Relaxed structures: amorphous Hf64Zr24Mg12 oxide

A learned potential made each cell by melting and quenching, and DFT then relaxed it at 0 K.

A cell of the glass, with its volume free (Hf22Mg4O64Zr8), relaxed in r2SCAN+rVV10:
98
Lattice="10.5493 0 0 0 10.5493 0 0 0 10.5493" pbc="T T T"
Hf 1.187 9.421 0.007
O 2.078 5.848 0.182
O 5.088 2.147 0.259
Hf 0.735 4.211 0.306
O 8.561 5.957 0.267
Hf 3.986 0.494 0.592
O 8.023 8.821 0.614
Zr 6.685 5.406 0.707
Hf 3.946 3.62 1.133
O 5.532 9.693 1.108
Zr 9.372 7.45 1.258
O 3.037 9.388 1.275
O 8.651 1.644 1.441
O 4.026 6.897 1.399
O 0.842 8.076 1.613
Hf 7.387 0.05 1.719
O 0.928 0.174 1.728
O 0.168 5.607 1.886
O 0.366 3.041 2.049
O 3.337 1.856 2.13
O 5.698 4.064 2.053
Hf 2.13 6.487 2.165
O 6.608 6.927 2.307
O 2.738 4.459 2.545
O 8.15 4.818 2.64
Hf 5.007 8.278 2.679
O 9.039 10.066 2.718
Zr 10.15 1.265 2.78
O 6.371 1.355 2.995
Zr 2.223 9.797 3.112
Hf 7.027 3.235 3.401
O 9.125 7.635 3.424
Hf 10.127 4.41 3.46
O 3.121 7.788 3.501
O 6.697 9.439 3.536
O 4.2 10.085 3.62
O 8.939 2.783 4.031
Hf 2.638 2.863 3.979
Hf 7.446 6.371 4.035
O 1.677 0.96 4.264
O 1.482 6.203 4.304
O 0.861 8.999 4.402
O 6.391 4.766 4.599
O 5.332 7.407 4.598
Hf 8.473 9.45 4.585
O 0.912 3.552 4.748
Hf 5.594 0.518 4.794
O 9.71 0.604 4.809
O 9.321 5.617 4.856
O 4.251 2.144 4.981
Hf 0.007 7.219 5.11
O 3.423 4.543 5.185
Hf 3.466 6.658 5.298
O 6.665 2.484 5.421
O 7.756 7.692 5.626
O 7.423 0.144 5.745
Hf 0.741 10.47 5.896
Zr 5.15 3.908 6.021
Zr 8.664 1.961 6.147
O 9.894 8.903 6.362
O 5.058 9.71 6.366
O 2.884 8.12 6.458
Mg 0.707 4.358 6.591
O 5.123 6.019 6.594
Hf 6.002 7.886 6.659
O 9.402 3.738 6.829
O 0.28 6.543 7.002
O 2.196 0.339 7.197
O 10.343 1.193 7.163
O 1.845 3.167 7.62
O 4.976 3.05 7.868
Zr 3.527 9.55 7.902
O 8.122 5.993 7.999
Hf 9.217 7.605 7.988
O 7.937 2.111 8.118
O 7.496 8.688 8.082
O 3.009 5.809 8.273
O 4.958 8.097 8.452
Mg 3.326 3.95 8.636
Hf 1.178 1.642 8.672
Hf 8.815 4.237 8.682
Mg 1.297 6.598 8.833
O 4.991 0.047 9.163
Hf 6.211 2.063 9.152
O 10.547 5.15 9.215
O 2.461 8.317 9.298
O 10.518 0.107 9.614
O 10.223 2.785 9.699
O 10.317 7.911 9.685
O 2.516 0.401 9.759
Zr 3.988 6.696 9.799
Hf 6.445 9.054 9.753
O 7.214 3.732 9.943
Mg 9.026 1.276 9.991
O 7.257 0.471 10.153
O 4.711 4.798 10.198
O 2.378 3.16 10.277
O 6.054 7.078 10.289

A cell of the glass, with its volume free (Hf22Mg4O64Zr8), relaxed in r2SCAN+rVV10:
98
Lattice="10.656 0 0 0 10.656 0 0 0 10.656" pbc="T T T"
O 10.434 6.1 0.038
O 6.643 0.377 0.056
O 1.338 0.731 0.24
O 6.407 3.154 0.275
O 1.559 3.548 0.351
O 10.236 8.552 0.47
Hf 8.769 7.058 0.736
O 7.585 8.641 0.784
Zr 8.082 3.856 0.945
Mg 5.103 5.882 0.876
Zr 1.282 7.132 0.857
O 3.797 4.527 0.995
Zr 8.403 10.552 1.182
Mg 5.438 1.217 1.463
O 4.237 10.004 1.53
O 3.479 1.807 1.557
Hf 5.684 8.678 1.635
O 7.043 5.725 1.656
Hf 2.385 0.025 1.796
O 8.368 1.909 1.818
Hf 2.712 3.501 2.192
O 4.354 7.158 2.25
O 6.634 10.419 2.519
O 1.537 5.884 2.65
O 9.498 6.667 2.6
O 1.651 8.614 2.592
O 0.495 0.297 2.835
O 8.985 9.57 2.86
O 8.629 4.148 3.019
O 0.834 3.261 3.133
O 5.866 2.177 3.285
O 6.724 7.96 3.341
Hf 7.552 6.19 3.544
O 2.733 0.867 3.747
Hf 10.575 5.028 3.684
Zr 3.006 7.393 3.703
Hf 7.761 2.359 3.762
Hf 0.005 9.181 3.849
O 3.751 3.574 4.086
Hf 7.4 9.675 4.334
Hf 0.881 1.59 4.395
Zr 4.412 1.537 4.637
O 4.058 8.642 4.709
O 8.395 0.801 4.785
O 6.262 5.396 4.863
O 8.999 5.773 4.942
O 5.738 0.097 5.166
O 3.336 6.068 5.208
O 9.126 8.652 5.163
O 1.264 7.934 5.253
O 10.074 2.685 5.353
O 0.865 4.996 5.443
O 0.376 10.504 5.368
O 7.409 3.101 5.624
Zr 4.532 4.56 5.792
O 6.781 8.649 6.048
O 1.928 2.214 6.1
O 3.214 10.606 6.247
O 4.559 2.532 6.434
Hf 7.829 4.983 6.359
Hf 4.874 9.231 6.408
Hf 1.922 6.307 6.717
Hf 1.509 9.537 6.74
Zr 8.64 1.805 6.778
Hf 0.546 3.532 6.962
Zr 8.618 8.554 7.132
O 8.256 10.575 7.373
O 9.152 4.012 7.456
O 3.241 4.901 7.455
O 6.102 4.859 7.452
O 8.151 6.602 7.592
Hf 3.176 1.49 7.701
O 2.448 8.021 7.657
O 4.921 7.664 7.758
O 10.293 1.889 7.977
O 0.704 5.345 8.031
O 10.511 8.947 7.972
O 4.904 10.627 8.104
O 7.121 2.027 8.259
O 1.768 0.117 8.376
O 1.786 2.921 8.59
Hf 6.75 0.025 8.803
Hf 6.322 6.792 8.817
O 7.289 8.693 8.796
Hf 5.9 3.457 9.02
Mg 9.637 5.228 9.057
O 4.163 2.631 9.182
Mg 3.536 7.939 9.384
O 5.056 5.247 9.623
Hf 2.934 4.424 9.701
Hf 0.49 9.79 9.774
Hf 0.328 2.219 9.94
O 7.91 5.724 10.023
O 2.53 6.357 10.139
O 9.603 0.448 10.215
O 9.502 3.513 10.272
O 5.313 7.668 10.486
O 2.121 8.869 10.593

A cell of the glass, with its volume free (Hf22Mg4O66Zr9), relaxed in r2SCAN+rVV10:
101
Lattice="10.7513 0 0 0 10.7513 0 0 0 10.7513" pbc="T T T"
Hf 10.073 2.129 0.105
Zr 4.964 4.932 0.652
O 3.293 1.652 0.862
Hf 0.735 8.227 0.873
O 4.555 8.843 0.884
Zr 8.261 9.536 0.886
O 6.718 0.145 1.039
O 0.976 3.219 0.998
Hf 4.672 0.209 1.055
O 9.248 0.598 1.462
Zr 0.078 5.025 1.543
Hf 7.379 2.02 1.73
O 3.329 4.308 1.795
O 9.382 3.121 1.923
O 6.588 4.041 1.917
O 8.926 5.912 1.96
O 1.544 9.598 2.018
O 4.945 6.417 2.086
O 1.462 6.541 2.065
O 9.817 8.66 2.16
Mg 2.314 2.564 2.328
O 5.448 1.697 2.47
O 7.196 8.455 2.482
Mg 10.746 10.648 2.636
Hf 5.161 8.294 2.807
O 4.38 10.195 2.929
Hf 3.202 5.839 3.121
O 0.71 1.685 3.358
Zr 8.669 7.428 3.455
O 0.172 4.668 3.629
O 7.862 2.253 3.666
O 3.417 7.723 3.757
Mg 2.159 9.167 3.765
Hf 9.884 2.924 3.866
Hf 6.747 4.355 3.929
O 3.148 2.323 4.038
Hf 4.725 0.947 4.244
O 4.865 4.959 4.22
O 7.408 6.234 4.525
O 0.533 10.152 4.533
O 8.719 8.986 4.841
O 6.491 0.267 4.873
O 2.543 5.13 4.918
O 5.445 8.417 4.954
O 5.839 2.842 5.147
O 8.475 4.059 5.126
O 3.139 10.374 5.054
Zr 1.631 1.131 5.226
O 10.062 6.811 5.284
O 9.614 1.583 5.427
Hf 3.931 3.678 5.51
Hf 7.617 1.794 5.725
Zr 0.708 5.284 5.691
O 1.706 8.069 5.684
O 0.958 3.122 5.815
Hf 10.596 8.789 5.832
Hf 6.947 9.302 5.985
O 3.742 1.702 6.244
Hf 3.661 8.606 6.202
Hf 8.253 5.746 6.574
O 7.835 0.102 6.983
O 0.809 0.668 7.039
O 10.023 4.61 7.121
O 7.875 7.854 7.131
O 5.237 9.735 7.126
O 6.721 4.94 7.188
Zr 10.303 2.359 7.331
O 4.104 4.305 7.35
O 8.278 2.569 7.528
O 1.505 5.818 7.56
O 3.892 7.351 7.792
O 10.508 9.019 7.812
Zr 4.234 0.644 7.939
O 2.83 9.721 7.883
O 5.874 1.823 8.323
Mg 5.846 3.818 8.5
Hf 3.292 5.571 8.617
O 9.008 6.244 8.732
Hf 7.687 1.027 8.842
O 2.584 1.364 8.821
O 9.801 1 8.949
Hf 8.88 8.344 8.882
O 0.523 3.12 8.993
Hf 0.128 5.178 9.007
Hf 1.004 10.497 8.962
O 7.731 9.886 9.544
Zr 3.908 8.572 9.63
O 4.171 3.804 9.834
O 4.645 10.497 9.798
O 1.908 4.941 9.969
O 6.592 4.924 10.11
O 1.974 8.804 10.079
Hf 2.351 2.777 10.206
O 4.21 6.528 10.195
O 10.148 9.25 10.365
O 7.94 2.198 10.502
O 9.676 4.267 10.502
O 0.92 0.922 10.623
Hf 8.268 5.735 10.708
O 10.628 6.501 10.71
O 7.945 7.69 10.658

A cell of the glass, with its volume free (Hf22Mg4O64Zr8), relaxed in r2SCAN+rVV10:
98
Lattice="10.4716 0 0 0 10.4716 0 0 0 10.4716" pbc="T T T"
O 1.501 3.126 0.018
Hf 5.891 4.595 0.083
O 6.839 9.505 0.205
O 1.424 0.711 0.571
O 8.853 1.489 0.795
Zr 8.817 6.295 0.808
O 9.83 4.382 0.886
O 4.884 8.103 0.885
O 3.98 0.856 1.114
O 1.681 5.745 1.07
Mg 3.643 6.586 1.094
O 2.122 8.511 1.172
Mg 9.289 9.894 1.186
O 6.316 2.74 1.312
O 10.099 7.884 1.279
O 7.51 4.832 1.609
O 5.062 5.295 1.92
Hf 8.363 2.986 1.96
Hf 1.119 3.939 2.025
Hf 5.869 9.51 2.056
Hf 2.211 10.258 2.316
Hf 4.686 2.268 2.405
O 3.054 3.679 2.495
O 7.901 9.725 2.546
Hf 1.109 7.227 2.589
O 8.232 7.008 2.698
O 10.353 2.646 2.855
O 0.13 10.388 2.894
O 4.013 9.467 2.972
Hf 6.555 6.004 3.128
O 3.052 6.496 3.203
O 5.768 0.821 3.297
O 0.464 5.291 3.423
O 5.947 7.968 3.404
O 2.9 1.32 3.457
O 8.119 2.062 3.713
O 1.952 8.686 3.899
Hf 8.606 8.664 4.021
Hf 3.613 4.707 4.165
O 10.295 7.51 4.19
O 4.95 3.14 4.269
Hf 10.015 1.255 4.35
O 7.64 4.868 4.437
Hf 4.001 8.042 4.365
O 5.153 5.996 4.745
Zr 6.708 1.427 5.028
Hf 9.552 5.596 5.065
O 7.361 9.951 5.181
Hf 3.099 1.548 5.387
O 2.504 3.704 5.426
O 7.89 7.227 5.383
O 10.003 9.763 5.421
O 1.063 1.662 5.523
Hf 1.102 8.317 5.807
O 10.049 3.797 5.937
O 4.947 8.896 5.924
O 2.847 7.163 6.04
O 8.737 1.463 6.147
O 2.737 10.15 6.071
O 4.997 1.226 6.301
Zr 6.454 5.297 6.271
O 6.675 3.134 6.432
O 0.088 6.641 6.466
Hf 6.805 8.551 6.572
Hf 1.199 3.175 7.058
O 4.626 4.716 7.117
O 8.325 5.236 7.052
Zr 8.512 3.149 7.48
O 6.125 6.868 7.542
Zr 9.661 10.373 7.498
O 3.05 2.248 7.615
Hf 4.171 10.06 7.581
O 8.518 8.725 7.703
O 0.776 9.001 7.69
Mg 9.165 6.889 7.795
Hf 5.079 2.871 7.883
Zr 3.477 6.352 7.924
O 2.031 4.786 8.009
O 0.606 1.399 8.073
O 6.165 9.579 8.18
O 4.058 8.237 8.487
O 8.484 1.375 8.666
O 10.169 3.622 8.672
O 4.994 1.102 8.949
O 6.805 3.661 8.912
O 2.742 10.286 9.063
O 1.914 7.007 9.215
Mg 6.864 0.534 9.47
O 9.799 6.378 9.496
Zr 0.913 5.194 9.65
Hf 5.809 7.948 9.622
O 4.58 6.022 9.748
Hf 1.389 8.966 9.697
O 10.08 10.038 9.756
Zr 3.094 1.652 9.937
Hf 10.359 1.743 9.942
O 4.327 3.373 9.874
O 7.108 6.463 10.207

A cell of the glass, with its volume free (Hf22Mg5O65Zr8), relaxed in r2SCAN+rVV10:
100
Lattice="10.8578 0 0 0 10.8578 0 0 0 10.8578" pbc="T T T"
O 7.702 2.326 0.022
Hf 5.21 8.556 0.33
O 4.482 2.848 0.432
Hf 9.976 2.936 0.701
O 0.972 6.62 0.721
O 9.432 7.263 0.76
Hf 4.646 4.89 0.93
O 1.145 1.93 1.103
O 4.05 6.952 1.335
O 6.957 8.257 1.334
O 9.029 9.854 1.58
O 1.257 10.195 1.569
O 6.103 0.909 1.694
Hf 10.791 8.525 1.72
O 2.661 4.292 1.768
O 10.704 4.353 1.912
Mg 8.086 0.732 2.037
O 4.651 9.424 2.093
O 9.345 2.153 2.371
Hf 1.189 5.651 2.547
O 5.19 4.26 2.793
O 1.516 7.758 2.842
Zr 1.598 0.884 2.999
Hf 3.431 8.066 3.017
O 3.609 1.645 3.112
Hf 7.95 8.688 3.053
Hf 5.062 0.207 3.314
O 9.813 8.163 3.379
O 7.222 10.487 3.545
Hf 3.233 3.59 3.637
O 1.394 2.846 3.85
Mg 10.179 3.589 3.801
O 2.999 10.059 3.834
O 2.829 5.711 3.901
O 0.101 0.34 4.118
O 0.09 5.583 4.195
O 6.224 1.767 4.277
Zr 6.366 3.688 4.378
O 8.282 3.952 4.486
O 7.19 7.6 4.512
O 4.221 7.765 4.785
O 5.301 10.37 5.248
O 4.3 4.125 5.325
Hf 7.222 0.422 5.586
O 8.651 9.829 5.619
Hf 3.495 9.532 5.805
Hf 3.43 6.13 5.879
Zr 10.529 0.313 6.04
O 8.881 1.571 6.135
O 10.474 3.868 6.123
O 8.792 6.018 6.094
Hf 10.825 6.066 6.087
Hf 8.14 7.912 6.163
O 1.748 10.554 6.291
O 6.536 3.422 6.405
O 10.387 8.013 6.541
Zr 8.508 4.053 6.647
O 1.811 5.177 6.637
O 3.97 1.668 6.693
O 2.66 7.833 6.7
O 6.466 8.017 7.265
O 0.682 1.737 7.404
Zr 4.684 3.343 7.389
O 4.587 5.58 7.466
O 6.933 0.315 7.572
O 3.975 10.033 7.719
Hf 0.831 3.753 7.848
Hf 2.541 0.875 7.87
O 9.847 10.448 7.936
O 10.419 5.36 8.132
O 7.326 5.286 8.157
O 8.691 3.004 8.423
O 2.746 3.128 8.424
Zr 10.84 8.69 8.433
Mg 5.864 9.772 8.412
Mg 2.879 8.563 8.51
Hf 5.9 6.614 8.63
Zr 8.607 0.97 8.712
O 1.583 10.02 8.934
O 5.817 2.764 9.007
O 1.261 7.29 9.141
O 9.247 7.6 9.113
O 4.165 7.624 9.611
Hf 7.405 3.997 9.734
O 6.633 8.231 9.733
O 2.575 1.176 9.946
O 0.674 3.937 9.997
Hf 10.379 6.066 10.142
O 7.677 10.677 10.076
O 10.169 1.335 10.171
O 3.336 4.941 10.279
O 5.023 10.349 10.27
O 6.103 5.444 10.496
Mg 2.596 6.668 10.454
O 10.506 9.371 10.477
Hf 0.878 0.187 10.628
Zr 5.798 1.333 10.688
Hf 2.473 3.112 10.659
O 9.045 4.637 10.689
Hf 8.397 8.792 10.683

A cell of the glass, with its volume free (Hf22Mg4O64Zr8), relaxed in r2SCAN+rVV10:
98
Lattice="10.5857 0 0 0 10.5857 0 0 0 10.5857" pbc="T T T"
O 3.086 3.294 0.124
O 7.977 7.559 0.084
O 8.337 2.275 0.181
O 5.913 3.415 0.395
O 2.618 8.505 0.51
Hf 9.987 7.682 0.565
O 6.237 9.951 0.624
Hf 9.655 3.904 0.839
O 3.217 5.893 0.834
Hf 9.63 0.712 0.905
O 0.179 9.613 1.046
Hf 6.438 1.49 1.164
Zr 5.183 5.066 1.227
O 4.922 7.623 1.27
O 1.116 4.317 1.529
Hf 6.816 8.278 1.749
O 10.449 2.168 1.92
O 0.8 7.146 1.991
O 7.986 0.486 2.071
Hf 2.499 2.919 2.091
O 6.686 6.07 2.181
Zr 3.078 7.532 2.318
O 8.93 8.273 2.34
O 4.968 1.219 2.549
O 9.355 4.92 2.508
O 7.008 3.216 2.696
O 4.195 3.84 2.694
O 2.117 1.139 2.777
Mg 0.668 5.387 3.207
Zr 0.178 8.45 3.438
O 2.193 8.982 3.433
O 6.57 9.284 3.478
Hf 7.673 5.028 3.638
O 2.498 6.067 3.655
O 10.22 10.366 3.822
Mg 3.399 10.575 3.764
Hf 5.496 2.654 3.893
Hf 8.156 0.064 4.024
O 1.655 3.404 4.005
O 4.605 7.589 3.979
Hf 0.536 1.589 4.14
O 9.145 1.955 4.303
O 10.448 6.777 4.5
O 6.104 4.366 4.847
O 7.455 6.764 4.752
O 6.817 1.334 4.876
Zr 3.421 6.677 5.308
Hf 6.158 8.362 5.298
O 2.201 0.855 5.38
O 8.782 4.601 5.423
O 8.208 9.129 5.357
O 4.516 9.9 5.424
O 4.383 2.461 5.631
Hf 2.448 3.019 5.946
Hf 9.124 6.636 5.999
O 0.392 2.623 6.104
Hf 8.513 2.659 6.102
O 3.325 4.824 6.218
O 2.339 8.096 6.231
Mg 5.616 0.903 6.39
O 5.216 6.693 6.398
O 10.275 8.391 6.629
Hf 5.389 4.533 6.72
Hf 2.933 10.036 6.806
O 9.306 0.836 6.899
O 6.717 2.569 7.091
O 6.633 9.821 7.087
O 10.53 5.877 7.358
Hf 8.74 9.555 7.358
O 8.052 7.496 7.61
O 7.022 5.044 7.818
Zr 1.082 7.51 7.818
O 1.327 0.089 7.886
O 4.354 0.456 7.908
O 2.284 2.615 7.958
O 9.041 3.101 8.042
Hf 0.254 1.903 8.115
O 4.894 3.6 8.439
O 2.822 8.801 8.598
Mg 9.703 4.827 8.712
O 2.462 6.211 8.851
Zr 7.031 3.28 9.105
Hf 7.042 6.62 9.136
O 5.615 8.159 9.076
Hf 6.203 10.082 9.122
Hf 3.842 2.046 9.217
O 8.165 10.113 9.235
O 0.151 8.4 9.361
O 0.336 3.495 9.637
O 5.901 1.439 9.694
O 0.105 0.867 9.838
O 5.346 5.819 9.915
Zr 3.869 7.426 9.89
O 8.179 4.827 10.039
Hf 1.612 9.959 9.969
Zr 1.826 4.845 10.218
O 3.015 0.669 10.393
O 10.496 5.826 10.398
